Relaxed surfaces of GaSe (I4/mcm)

Miller indices refer to the conventional cell with roughly a = 7.8 Å, c = 6.2 Å. A slab's termination, or an adsorbate's site, needn't be the most stable one. Unless it was free, the lattice is the bulk crystal's, which may come from another functional.

A (110) slab (12 Ga and 12 Se atoms), relaxed in r2SCAN with the first 12 atoms held:
24
Lattice="6.2664 0 0 3.1332 5.5164 0 0 0 30.4893" pbc="T T F"
Se 6.266 2.758 11.583
Ga 1.567 0 12.486
Ga 4.7 0 12.486
Se 3.133 2.758 13.39
Se 6.266 0.903 15.245
Ga 1.567 2.758 15.245
Ga 4.7 2.758 15.245
Se 6.266 4.613 15.245
Se 3.133 2.758 17.1
Ga 1.567 0 18.003
Ga 4.7 0 18.003
Se 6.266 2.758 18.906
Ga 4.7 0 7.493
Se 6.266 2.758 7.857
Se 3.19 0.916 9.739
Ga 1.541 2.702 9.701
Ga 4.726 2.814 9.701
Se 3.076 4.601 9.739
Se 3.19 0.916 20.75
Ga 1.541 2.702 20.788
Ga 4.726 2.814 20.788
Se 3.076 4.601 20.75
Se 6.266 2.758 22.633
Ga 4.7 0 22.996

A (110) slab (12 Ga and 12 Se atoms), relaxed in r2SCAN with the first 11 atoms held:
24
Lattice="6.2664 0 0 3.1332 5.5164 0 0 0 29.586" pbc="T T F"
Se 6.266 2.758 11.583
Ga 1.567 0 12.486
Ga 4.7 0 12.486
Se 3.133 2.758 13.39
Se 6.266 0.903 15.245
Ga 1.567 2.758 15.245
Ga 4.7 2.758 15.245
Se 6.266 4.613 15.245
Se 3.133 2.758 17.1
Ga 1.567 0 18.003
Ga 4.7 0 18.003
Ga 1.567 0 7.234
Ga 4.7 0 7.234
Se 6.266 2.758 7.808
Se 3.133 0.903 9.624
Se 3.133 4.613 9.624
Ga 4.727 2.758 9.728
Ga 7.805 2.758 9.728
Se 6.266 2.758 18.58
Se 3.133 0.898 20.413
Se 3.133 4.618 20.413
Ga 4.718 2.758 20.515
Ga 7.815 2.758 20.515
Se 6.266 2.758 22.298

A (100) slab (12 Ga and 12 Se atoms), relaxed in r2SCAN with the first 8 atoms held:
24
Lattice="6.2664 0 0 0 7.8014 0 0 0 24.3646" pbc="T T F"
Se 0 1.312 10.871
Se 3.133 6.49 10.871
Ga 1.567 0 12.182
Ga 4.7 0 12.182
Ga 1.567 3.901 12.182
Ga 4.7 3.901 12.182
Se 3.133 1.312 13.494
Se 0 6.49 13.494
Se 0 2.552 7.025
Se 3.133 5.249 7.025
Ga 1.567 3.901 8.236
Ga 4.7 3.901 8.236
Ga 1.567 0 8.553
Ga 4.7 0 8.553
Se 3.133 2.591 9.626
Se 0 5.211 9.626
Se 0 2.591 14.739
Se 3.133 5.211 14.739
Ga 1.567 0 15.812
Ga 4.7 0 15.812
Ga 1.567 3.901 16.129
Ga 4.7 3.901 16.129
Se 3.133 2.552 17.34
Se 0 5.249 17.34

A (321) slab (24 Ga and 24 Se atoms), relaxed in r2SCAN with the first 18 atoms held:
48
Lattice="6.3441 0 0 -1.3929 14.6967 0 0 0 25.5594" pbc="T T F"
Se 2.398 1.602 10.408
Se 2.553 13.095 11.06
Ga 5.57 1.263 11.246
Ga 4.874 8.611 11.246
Se 2.487 9.025 11.413
Se -0.631 10.723 12.101
Ga 4.023 3.788 12.268
Ga 3.327 11.136 12.268
Se 5.648 6.652 12.454
Se 0.851 3.449 13.106
Ga 2.476 6.313 13.291
Ga 1.779 13.661 13.291
Se -0.607 14.075 13.458
Se 4.011 1.076 14.146
Ga 1.625 1.49 14.314
Ga 0.928 8.838 14.314
Se 2.553 11.703 14.499
Se 4.1 8.499 15.151
Se 2.411 3.122 6.955
Se 1.101 13.777 7.354
Ga 3.927 5.589 7.571
Ga 3.314 1.255 8.095
Se 4.198 11.131 8.101
Se 5.665 0.665 8.214
Ga 3.264 13.221 8.164
Ga 1.991 9.42 8.654
Se 5.551 8.006 9.018
Ga 1.532 3.54 9.141
Se 5.521 4.01 9.402
Ga 0.024 11.182 9.454
Ga -0.002 13.798 9.837
Se 2.442 5.606 10.054
Ga 0.069 6.122 10.225
Ga 0.085 3.979 15.335
Se 4.056 4.495 15.505
Ga 5.108 10.999 15.722
Ga -1.263 13.616 16.106
Se 0.978 6.091 16.157
Ga 4.967 6.561 16.418
Se 0.948 2.095 16.542
Ga 4.508 0.681 16.906
Se 0.834 9.436 17.345
Ga 1.842 11.577 17.395
Ga 3.185 8.846 17.464
Se 0.907 13.667 17.459
Ga 2.571 4.512 17.989
Se 4.005 11.021 18.205
Se 4.088 6.978 18.604
